Relaxed structures from a DFT study of the gas-phase abstraction MoBr4 + CH3 → MoBr3 + CH3Br

They can include metastable forms and fragments. Learned potentials proposed many of the starting structures.

A free molecule (3 Br and 1 Mo atoms, quartet), relaxed in ωB97X-D3(BJ):
4
pbc="F F F"
Mo 0 -0.002 0.001
Br 0.784 1.112 1.945
Br -2.199 0.409 -0.791
Br 1.415 -1.519 -1.154

The products' complex (4 Br, 1 C, 3 H and 1 Mo atoms, quartet), relaxed in ωB97X-D3(BJ):
9
pbc="F F F"
Mo -0.245 -0.494 -1.74
Br -0.472 -1.392 0.791
Br -1.738 1.312 -1.179
Br 2.09 -0.07 -1.326
Br -0.433 -0.777 -4.119
C 0.127 0.166 1.776
H 0.089 -0.101 2.837
H 1.145 0.378 1.435
H -0.564 0.978 1.525
